Relaxed structures from a DFT study of an adatom of H on free-standing monolayer 1T-PtSe2

They can include metastable forms and reference structures, such as a clean host or a free molecule. Learned potentials proposed many of the starting structures, and made any amorphous part.

A slab (HPt25Se50, charge +1), relaxed in HSE06:
76
Lattice="18.4601 0 0 -9.23 15.9869 0 0 0 19" pbc="T T F"
Se 1.849 1.04 7.536
Se 5.557 1.045 7.488
Se 9.259 1.045 7.488
Se 12.968 1.04 7.535
Se 16.638 1.062 7.549
Se 3.708 4.249 7.488
Se 7.408 4.249 7.47
Se 11.109 4.249 7.488
Se 0.013 4.252 7.526
Se 14.803 4.252 7.526
Se -1.822 7.45 7.53
Se 1.86 7.453 7.512
Se 5.559 7.455 7.488
Se 9.258 7.455 7.488
Se 12.957 7.453 7.512
Se -3.665 10.643 7.53
Se 0.021 10.643 7.53
Se 3.709 10.653 7.526
Se 7.408 10.669 7.536
Se 11.107 10.653 7.526
Se -5.518 13.831 7.526
Se -1.822 13.83 7.512
Se 1.874 13.831 7.526
Se 5.554 13.837 7.549
Se 9.263 13.837 7.549
Pt -1.822 3.195 8.848
Pt 1.879 3.192 8.812
Pt 5.565 3.186 8.781
Pt 9.251 3.186 8.781
Pt 12.938 3.192 8.812
Pt -3.668 6.384 8.827
Pt 0.025 6.384 8.827
Pt 3.717 6.381 8.795
Pt 7.408 6.377 8.781
Pt 11.1 6.381 8.796
Pt -5.511 9.576 8.827
Pt -1.822 9.579 8.834
Pt 1.868 9.576 8.827
Pt 5.559 9.567 8.812
Pt 9.257 9.567 8.812
Pt -7.35 12.77 8.849
Pt -3.665 12.775 8.827
Pt 0.021 12.775 8.827
Pt 3.707 12.77 8.848
Pt -5.502 15.977 8.812
Pt -1.822 15.974 8.796
Pt 1.859 15.977 8.812
Pt 0.065 0.01 8.868
Pt 14.751 0.01 8.868
Pt 7.408 12.728 8.868
Se 7.409 14.907 10.047
Se 3.735 2.129 10.107
Se 7.408 2.126 10.086
Se 11.082 2.129 10.107
Se -1.822 5.325 10.139
Se 1.885 5.315 10.11
Se 5.569 5.311 10.086
Se 9.247 5.311 10.086
Se 12.931 5.315 10.11
Se -3.672 8.511 10.134
Se 0.028 8.511 10.133
Se 3.724 8.5 10.11
Se 7.408 8.491 10.107
Se 11.093 8.5 10.11
Se -5.505 11.705 10.139
Se -1.822 11.715 10.133
Se 1.862 11.705 10.139
Se -3.661 14.92 10.11
Se 0.017 14.921 10.11
Se 0.046 2.147 10.151
Se 14.77 2.147 10.151
Se 5.548 11.676 10.151
Se 9.268 11.676 10.151
Se -7.324 14.913 10.151
Se 3.68 14.912 10.151
H 7.408 14.908 11.53

A slab (HPt25Se50, net moment 1 μB), relaxed in HSE06:
76
Lattice="18.4601 0 0 -9.23 15.9869 0 0 0 19" pbc="T T F"
Se 12.781 1.148 7.508
Se 5.523 1.069 7.634
Se 9.198 1.074 7.591
Se 14.792 4.247 7.634
Se 7.358 4.278 7.619
Se 11.053 4.288 7.591
Se -1.83 7.452 7.65
Se 9.22 7.473 7.634
Se 12.93 7.461 7.632
Se 0.016 10.649 7.65
Se -1.842 13.849 7.632
Se 1.872 13.843 7.634
Se 1.801 1.04 7.718
Se 16.653 1.008 7.745
Se 0.007 4.247 7.68
Se 3.673 4.258 7.663
Se 1.85 7.459 7.664
Se 5.533 7.48 7.663
Se -3.68 10.651 7.651
Se 3.709 10.66 7.68
Se 7.384 10.71 7.718
Se 11.087 10.666 7.681
Se -5.539 13.842 7.681
Se 5.608 13.851 7.745
Se 9.252 13.843 7.77
Pt 7.382 0.001 8.924
Pt 11.055 0.017 8.889
Pt 14.699 0.04 8.895
Pt 5.534 3.199 8.943
Pt 9.217 3.206 8.899
Pt 12.897 3.207 8.889
Pt -3.685 6.384 8.935
Pt 7.381 6.398 8.943
Pt 11.075 6.397 8.924
Pt 0.013 12.79 8.935
Pt 1.845 3.19 8.991
Pt 16.615 3.181 8.978
Pt 0.005 6.388 8.966
Pt 3.693 6.395 8.964
Pt -5.521 9.58 8.957
Pt -1.833 9.585 8.951
Pt 1.854 9.592 8.966
Pt 5.544 9.597 8.991
Pt 9.242 9.582 8.971
Pt -7.35 12.77 9.025
Pt -3.673 12.781 8.957
Pt 3.707 12.797 8.978
Pt -5.523 15.982 8.971
Pt 7.429 12.771 9.099
Pt -9.191 15.957 9.099
Se 7.392 2.133 10.222
Se 11.057 2.143 10.192
Se 14.716 2.127 10.213
Se 9.233 5.322 10.222
Se 12.918 5.32 10.221
Se -3.679 8.508 10.247
Se -1.824 11.722 10.247
Se 0.006 14.93 10.221
Se 3.67 14.969 10.213
Se 0 2.149 10.325
Se 3.712 2.128 10.273
Se -1.854 5.328 10.258
Se 1.853 5.329 10.273
Se 5.546 5.325 10.254
Se 0.005 8.524 10.263
Se 3.696 8.521 10.273
Se 7.398 8.512 10.273
Se 11.091 8.508 10.253
Se -5.488 11.695 10.286
Se 1.843 11.731 10.258
Se 5.523 11.715 10.325
Se 9.287 11.661 10.338
Se -7.301 14.904 10.338
Se -3.668 14.918 10.253
Se 7.65 14.768 10.604
H 8.688 14.169 11.492

A slab (HPt25Se50, net moment 1 μB), relaxed in HSE06:
76
Lattice="18.4601 0 0 -9.23 15.9869 0 0 0 19" pbc="T T F"
Se 7.385 10.463 7.507
Se 3.687 4.22 7.638
Se 7.384 4.205 7.622
Se 11.082 4.22 7.637
Se 1.842 7.439 7.635
Se 5.529 7.399 7.594
Se 9.24 7.399 7.593
Se 12.927 7.439 7.635
Se 3.694 10.658 7.633
Se 11.075 10.658 7.634
Se 1.801 1.013 7.719
Se 5.524 1.025 7.665
Se 9.244 1.025 7.664
Se 12.968 1.013 7.718
Se -0.012 4.241 7.684
Se 14.781 4.241 7.684
Se -1.845 7.447 7.654
Se -3.691 10.649 7.651
Se 0 10.649 7.651
Se -5.547 13.842 7.68
Se -1.845 13.832 7.665
Se 1.857 13.842 7.679
Se 5.569 13.892 7.741
Se 9.201 13.892 7.742
Se 16.615 1.065 7.769
Pt 5.537 3.166 8.946
Pt 9.232 3.166 8.946
Pt 3.691 6.365 8.927
Pt 7.385 6.351 8.901
Pt 11.078 6.365 8.927
Pt 5.543 9.537 8.889
Pt 9.226 9.537 8.889
Pt 1.853 9.576 8.936
Pt 12.916 9.576 8.936
Pt 7.385 12.68 8.887
Pt -1.845 3.209 9.027
Pt 1.848 3.184 8.975
Pt 12.921 3.184 8.974
Pt 0.003 6.388 8.96
Pt 14.767 6.388 8.959
Pt -1.845 9.58 8.952
Pt -3.695 12.77 8.967
Pt 0.004 12.77 8.966
Pt 3.707 12.771 8.975
Pt 11.063 12.771 8.976
Pt -5.545 15.962 8.991
Pt -1.845 15.96 8.965
Pt 1.854 15.962 8.99
Pt -0.006 0.02 9.098
Pt 14.775 0.021 9.097
Se 5.543 5.307 10.225
Se 9.226 5.307 10.225
Se -3.701 8.52 10.249
Se 0.01 8.52 10.249
Se 3.703 8.5 10.222
Se 7.385 8.477 10.193
Se 11.066 8.5 10.222
Se 5.57 11.654 10.209
Se 9.199 11.654 10.209
Se 3.698 2.122 10.276
Se 7.385 2.112 10.256
Se 11.071 2.122 10.275
Se 0.025 2.181 10.34
Se 14.744 2.181 10.34
Se 1.855 5.323 10.256
Se 12.914 5.323 10.255
Se -1.845 5.358 10.289
Se -5.543 11.691 10.258
Se -1.845 11.703 10.264
Se 1.853 11.691 10.257
Se -7.369 14.884 10.324
Se -3.689 14.9 10.273
Se -0.002 14.9 10.273
Se 3.679 14.884 10.323
Se 7.384 15.197 10.601
H 16.616 0.408 11.493

A slab (HPt25Se50, charge -1), relaxed in HSE06:
76
Lattice="18.4601 0 0 -9.23 15.9869 0 0 0 19" pbc="T T F"
Se 12.567 1.271 7.479
Se 9.174 1.078 7.728
Se 11.037 4.306 7.729
Se 5.521 1.074 7.788
Se 0.021 4.248 7.813
Se 14.79 4.246 7.754
Se 3.677 4.259 7.817
Se 7.349 4.284 7.773
Se -1.824 7.449 7.777
Se 1.857 7.455 7.805
Se 5.535 7.476 7.817
Se 9.215 7.471 7.788
Se 12.922 7.462 7.776
Se 0.021 10.645 7.777
Se 3.716 10.648 7.813
Se -3.679 10.651 7.786
Se 11.085 10.663 7.836
Se -5.538 13.845 7.835
Se 1.872 13.845 7.754
Se -1.847 13.856 7.776
Se 1.818 1.041 7.864
Se 16.67 0.993 7.879
Se 7.392 10.695 7.864
Se 5.63 13.844 7.879
Se 9.261 13.838 7.914
Pt 11.046 0.023 8.997
Pt 14.74 0.017 9.015
Pt 9.215 3.206 9.037
Pt 12.888 3.213 8.997
Pt 7.375 0 9.076
Pt 1.845 3.188 9.137
Pt 5.534 3.199 9.1
Pt 16.612 3.173 9.094
Pt -3.684 6.38 9.061
Pt 0.005 6.386 9.1
Pt 3.693 6.395 9.116
Pt 7.381 6.398 9.1
Pt 11.072 6.403 9.076
Pt -5.517 9.579 9.101
Pt -1.83 9.583 9.081
Pt 1.857 9.593 9.101
Pt 5.546 9.598 9.137
Pt 9.246 9.581 9.129
Pt -3.67 12.779 9.101
Pt 0.017 12.791 9.061
Pt 3.712 12.804 9.094
Pt -5.52 15.979 9.129
Pt -7.347 12.769 9.177
Pt 7.434 12.765 9.234
Pt -9.184 15.956 9.234
Se 11.067 2.137 10.296
Se 14.7 2.107 10.287
Se 3.68 14.993 10.287
Se 3.709 2.125 10.429
Se 7.395 2.129 10.37
Se -1.857 5.322 10.381
Se 1.846 5.329 10.418
Se 5.544 5.326 10.412
Se 9.238 5.321 10.37
Se 12.929 5.324 10.363
Se -3.671 8.505 10.38
Se 0.004 8.524 10.396
Se 3.692 8.526 10.418
Se 7.399 8.515 10.429
Se 11.103 8.523 10.418
Se -5.48 11.691 10.434
Se -1.817 11.716 10.38
Se 1.847 11.738 10.381
Se -3.675 14.9 10.418
Se 0.008 14.918 10.363
Se -0.01 2.145 10.453
Se 5.521 11.726 10.453
Se 9.293 11.668 10.497
Se -7.304 14.895 10.497
Se 7.648 14.769 10.72
H 8.757 14.129 11.521

A slab (HPt25Se50, charge +1), relaxed in rev-vdW-DF2:
76
Lattice="18.5935 0 0 -9.2967 16.1024 0 0 0 19" pbc="T T F"
Se 7.437 4.294 7.438
Se 1.84 1.062 7.504
Se 5.573 1.067 7.455
Se 9.302 1.067 7.456
Se 13.035 1.062 7.505
Se 16.734 1.084 7.52
Se -0.011 4.296 7.494
Se 3.711 4.292 7.456
Se 11.164 4.292 7.456
Se 14.886 4.295 7.494
Se -1.859 7.517 7.497
Se 1.849 7.52 7.48
Se 5.575 7.522 7.456
Se 9.299 7.522 7.456
Se 13.025 7.52 7.479
Se -3.716 10.733 7.497
Se -0.003 10.733 7.497
Se 3.712 10.743 7.494
Se 11.163 10.743 7.494
Se 7.437 10.757 7.505
Se -5.582 13.945 7.494
Se -1.859 13.944 7.479
Se 1.863 13.945 7.494
Se 5.569 13.95 7.52
Se 9.306 13.95 7.52
Pt 3.731 0.004 8.802
Pt 7.438 0 8.786
Pt 11.144 0.003 8.803
Pt -1.859 3.231 8.841
Pt 1.869 3.229 8.803
Pt 5.581 3.222 8.772
Pt 9.294 3.222 8.772
Pt 13.006 3.229 8.803
Pt -3.719 6.444 8.818
Pt 0.001 6.444 8.818
Pt 3.719 6.44 8.787
Pt 7.437 6.437 8.773
Pt 11.156 6.441 8.786
Pt 5.575 9.649 8.804
Pt 9.299 9.649 8.804
Pt -5.576 9.659 8.818
Pt -1.859 9.661 8.824
Pt 1.857 9.659 8.818
Pt -7.428 12.876 8.841
Pt -3.716 12.881 8.817
Pt -0.003 12.881 8.817
Pt 3.709 12.876 8.841
Pt 0.044 0.025 8.861
Pt 14.831 0.025 8.861
Pt 7.438 12.831 8.861
Se 3.738 2.157 10.122
Se 7.438 2.154 10.1
Se 11.137 2.158 10.122
Se 1.874 5.367 10.125
Se 5.585 5.363 10.101
Se 9.29 5.363 10.1
Se 13.001 5.367 10.124
Se -3.722 8.586 10.147
Se 0.004 8.586 10.147
Se 3.726 8.575 10.125
Se 7.437 8.566 10.123
Se 11.149 8.575 10.125
Se -1.859 11.812 10.147
Se -3.711 15.041 10.124
Se -0.008 15.041 10.124
Se 7.438 15.029 10.053
Se 0.022 2.178 10.168
Se 14.853 2.178 10.168
Se -1.86 5.378 10.154
Se -5.569 11.803 10.154
Se 1.85 11.803 10.154
Se 5.562 11.774 10.168
Se 9.313 11.774 10.168
Se -7.399 15.032 10.167
Se 3.68 15.032 10.168
H 7.439 15.029 11.562

A slab (HPt25Se50, net moment 1 μB), relaxed in rev-vdW-DF2:
76
Lattice="18.5935 0 0 -9.2967 16.1024 0 0 0 19" pbc="T T F"
Se 12.981 1.086 7.942
Se 16.624 1.137 7.912
Se 14.847 4.318 7.942
Se 9.278 1.085 7.978
Se 0.024 4.277 8.011
Se 7.405 4.294 8.025
Se 11.121 4.314 7.968
Se -1.852 7.513 7.985
Se 1.872 7.505 8.016
Se 5.575 7.516 8.031
Se 9.28 7.542 8.025
Se 12.996 7.525 7.978
Se -3.708 10.738 8.027
Se 0.014 10.727 8.006
Se 3.733 10.729 8.016
Se -1.857 13.945 8.027
Se 1.864 13.95 7.985
Se 5.605 13.943 8.011
Se 5.527 1.057 8.073
Se 3.709 4.27 8.061
Se 7.453 10.755 8.061
Se 11.145 10.787 8.073
Se -5.551 13.94 8.13
Se 1.872 1.003 8.173
Se 9.364 13.98 8.172
Pt 11.146 0.005 9.295
Pt 14.841 0.022 9.282
Pt 9.285 3.226 9.319
Pt 12.992 3.234 9.271
Pt 16.699 3.239 9.282
Pt 0.001 6.433 9.324
Pt 11.145 6.448 9.319
Pt 14.865 6.447 9.295
Pt -1.844 9.649 9.331
Pt -5.568 9.65 9.342
Pt 1.87 9.655 9.336
Pt 0.019 12.875 9.331
Pt 3.726 12.885 9.324
Pt -1.844 16.099 9.342
Pt 18.484 0.063 9.377
Pt 1.851 3.207 9.397
Pt 5.57 3.213 9.383
Pt 3.718 6.436 9.359
Pt 7.431 6.444 9.352
Pt 5.583 9.665 9.358
Pt 9.299 9.672 9.383
Pt -3.677 12.858 9.397
Pt 7.445 12.896 9.397
Pt -7.38 12.858 9.493
Pt -5.528 16.064 9.493
Se 11.155 2.153 10.617
Se 14.837 2.169 10.602
Se -1.879 5.369 10.626
Se 13.01 5.366 10.617
Se -3.707 8.568 10.647
Se 0.023 15.029 10.647
Se 3.708 15.045 10.626
Se 7.456 2.141 10.674
Se -0.08 2.198 10.68
Se 1.847 5.377 10.68
Se 5.581 5.369 10.689
Se 9.3 5.365 10.657
Se 0.008 8.574 10.654
Se 3.72 8.587 10.674
Se 7.437 8.585 10.689
Se 11.171 8.575 10.674
Se -5.5 11.736 10.744
Se -1.806 11.778 10.683
Se 1.875 11.809 10.654
Se 5.563 11.815 10.68
Se -3.617 14.998 10.744
Se 7.353 15.073 10.68
H -8.351 15.557 10.682
Se 3.721 2.157 10.752
Se 9.289 11.802 10.752
Se -6.982 14.766 11.088

A slab (HPt25Se50, charge -1), relaxed in rev-vdW-DF2:
76
Lattice="18.5935 0 0 -9.2967 16.1024 0 0 0 19" pbc="T T F"
Se 12.754 1.224 7.521
Se 5.569 1.084 7.75
Se 9.254 1.085 7.708
Se 7.414 4.308 7.744
Se 11.124 4.325 7.708
Se 14.893 4.277 7.731
Se -1.844 7.506 7.747
Se 9.283 7.517 7.75
Se 13.013 7.517 7.747
Se 0.015 10.726 7.747
Se 1.883 13.948 7.731
Se -1.863 13.957 7.747
Se 1.833 1.049 7.822
Se 16.774 1.01 7.83
Se 0.013 4.28 7.776
Se 3.705 4.289 7.777
Se 1.865 7.511 7.767
Se 5.575 7.528 7.777
Se -3.71 10.73 7.756
Se 3.737 10.73 7.776
Se 11.16 10.742 7.801
Se 7.445 10.77 7.822
Se -5.582 13.948 7.801
Se 5.653 13.953 7.831
Se 9.321 13.941 7.865
Pt 11.141 0.014 9.015
Pt 14.831 0.025 9.001
Pt 9.286 3.227 9.042
Pt 12.995 3.227 9.015
Pt 7.426 0 9.071
Pt 1.858 3.213 9.119
Pt 5.573 3.222 9.088
Pt 16.733 3.2 9.086
Pt 0.003 6.434 9.088
Pt 3.718 6.441 9.098
Pt 7.434 6.444 9.088
Pt 14.879 6.428 9.058
Pt 11.15 6.451 9.07
Pt -5.563 9.651 9.092
Pt -1.848 9.655 9.074
Pt 1.867 9.663 9.088
Pt 5.584 9.667 9.119
Pt 9.308 9.651 9.115
Pt -3.703 12.874 9.092
Pt 0.013 12.885 9.058
Pt 3.736 12.893 9.086
Pt -5.563 16.098 9.115
Pt -7.411 12.867 9.16
Pt 7.475 12.864 9.204
Pt -9.263 16.079 9.203
Se 14.824 2.118 10.326
Se 11.15 2.151 10.336
Se 3.719 15.088 10.326
Se 3.731 2.143 10.436
Se 7.444 2.145 10.388
Se -1.87 5.361 10.397
Se 1.859 5.369 10.424
Se 5.581 5.366 10.42
Se 9.302 5.363 10.388
Se 13.02 5.358 10.381
Se -3.703 8.57 10.396
Se 0.003 8.586 10.408
Se 3.717 8.587 10.425
Se 7.447 8.579 10.436
Se 11.176 8.585 10.43
Se -5.532 11.782 10.445
Se -1.836 11.804 10.396
Se 1.859 11.82 10.398
Se -3.707 15.013 10.43
Se 0.01 15.03 10.381
Se -0.009 2.161 10.458
Se 5.561 11.809 10.459
Se 9.346 11.774 10.505
Se -7.384 15.004 10.505
Se 7.656 14.902 10.69
H 8.816 14.234 11.479
